Relaxed structures: P43212 ZnP2(001) on Cmcm CsCuO(100)

2 cells of ZnP2(001) on 1 of CsCuO(100), with [100] along [001]; the film is strained by +1.4% and −2.4% in the plane and +0.4% along its normal. The learned potential PET-MAD placed the film on the substrate, for up to three pairs of terminations. DFT then relaxed up to 6 Å on each side of the interface, with the rest of the substrate held and the rest of the film rigid, and the same atoms of each slab alone.

The interface (16 Cs, 16 Cu, 16 O, 32 P and 16 Zn atoms), relaxed in r2SCAN+rVV10:
96
Lattice="4.9161 0 0 0 10.2176 0 0 0 53.76" pbc="T T F"
Cs 1.233 2.037 6.741
Cs 3.693 8.2 6.747
O 3.677 3.778 6.898
Cu 2.45 5.121 6.89
Cu 4.91 5.117 6.89
O 1.221 6.461 6.897
Cu 0 0.002 9.68
Cu 2.457 0.006 9.68
O 1.227 1.343 9.673
O 3.684 8.884 9.68
Cs 3.691 3.24 9.822
Cs 1.236 6.99 9.825
Cs 1.229 1.838 12.781
O 3.687 3.764 12.781
Cu 0 5.109 12.781
Cu 2.458 5.109 12.781
O 1.229 6.453 12.781
Cs 3.687 8.38 12.781
Cu 0 0 15.784
Cu 2.458 0 15.784
O 1.229 1.344 15.784
Cs 3.687 3.271 15.784
Cs 1.229 6.947 15.784
O 3.687 8.873 15.784
Cs 1.229 1.838 18.787
O 3.687 3.764 18.787
Cu 0 5.109 18.787
Cu 2.458 5.109 18.787
O 1.229 6.453 18.787
Cs 3.687 8.38 18.787
Cu 0 0 21.79
Cu 2.458 0 21.79
O 1.229 1.344 21.79
Cs 3.687 3.271 21.79
Cs 1.229 6.947 21.79
O 3.687 8.873 21.79
Cs 1.275 1.756 24.722
O 3.731 3.699 24.831
Cu 0.046 5.029 24.818
Cu 2.507 5.038 24.792
O 1.273 6.354 24.791
Cs 3.755 8.41 24.773
O 1.345 9.496 26.51
Cu 2.561 0.041 27.608
Cu 0.118 0.086 27.56
Cs 1.327 6.943 27.71
Cs 3.513 3.496 27.813
O 3.797 0.93 28.596
Zn 4.224 0.538 30.425
P 1.025 3.97 30.489
P 1.051 9.091 30.502
Zn 4.35 5.617 30.961
P 0.035 2.401 31.745
P 2.446 10.068 31.819
P 2.375 4.951 31.872
P 0.083 7.635 31.852
P 1.553 1.495 33.007
P 1.568 6.632 33.079
Zn 3.229 3.171 33.199
Zn 3.222 8.357 33.22
Zn 0.687 0.765 35.055
Zn 0.67 5.856 35.084
P 3.955 4.134 35.213
P 3.965 9.257 35.229
P 4.843 2.557 36.411
P 4.843 7.665 36.411
P 2.385 5.041 36.48
P 2.385 10.15 36.48
P 1.502 3.45 37.658
P 1.502 8.558 37.658
Zn 3.141 1.728 37.823
Zn 3.141 6.837 37.823
Zn 0.771 4.358 39.677
Zn 0.771 9.466 39.677
P 4.032 0.953 39.843
P 4.032 6.061 39.843
P 4.9 2.603 41.047
P 4.9 7.712 41.047
P 2.495 0.051 41.064
P 2.495 5.159 41.064
P 3.363 3.508 42.268
P 3.363 8.617 42.268
Zn 1.711 1.802 42.436
Zn 1.711 6.91 42.436
Zn 4.24 4.284 44.284
Zn 4.24 9.393 44.284
P 0.961 0.876 44.432
P 0.961 5.985 44.432
P 0.04 2.45 45.594
P 0.04 7.559 45.594
P 2.58 0.075 45.72
P 2.58 5.184 45.72
Zn 1.998 3.15 46.622
Zn 1.998 8.259 46.622
P 3.57 1.488 47.042
P 3.57 6.597 47.042

The strained slab of P43212 ZnP2(001) alone (32 P and 16 Zn atoms), relaxed in r2SCAN+rVV10:
48
Lattice="4.9161 0 0 0 10.2176 0 0 0 30.24" pbc="T T F"
P 1.068 3.919 6.804
P 1.068 9.028 6.805
Zn 4.359 0.433 7.213
Zn 4.359 5.542 7.213
P 0.076 2.455 8.167
P 2.391 4.913 8.208
P 0.075 7.564 8.167
P 2.391 10.022 8.209
P 1.571 1.485 9.409
P 1.571 6.593 9.409
Zn 3.234 3.185 9.577
Zn 3.234 8.294 9.577
Zn 0.694 0.722 11.434
Zn 0.694 5.831 11.434
P 3.977 4.107 11.587
P 3.977 9.216 11.587
P 4.858 2.519 12.774
P 2.4 5.004 12.843
P 4.858 7.628 12.774
P 2.4 10.113 12.843
P 1.517 3.412 14.022
P 1.517 8.521 14.022
Zn 3.156 1.691 14.186
Zn 3.156 6.799 14.186
Zn 0.786 4.32 16.04
Zn 0.786 9.429 16.04
P 4.047 0.915 16.206
P 4.047 6.024 16.206
P 2.51 0.013 17.427
P 4.915 2.566 17.411
P 2.51 5.122 17.427
P 4.915 7.675 17.411
P 3.378 3.47 18.631
P 3.378 8.579 18.631
Zn 1.726 1.764 18.799
Zn 1.726 6.873 18.799
Zn 4.255 4.246 20.647
Zn 4.255 9.355 20.647
P 0.976 0.838 20.795
P 0.976 5.947 20.795
P 0.055 2.412 21.958
P 0.055 7.521 21.958
P 2.595 0.037 22.083
P 2.595 5.146 22.083
Zn 2.013 3.112 22.986
Zn 2.013 8.221 22.986
P 3.585 1.451 23.406
P 3.585 6.559 23.406
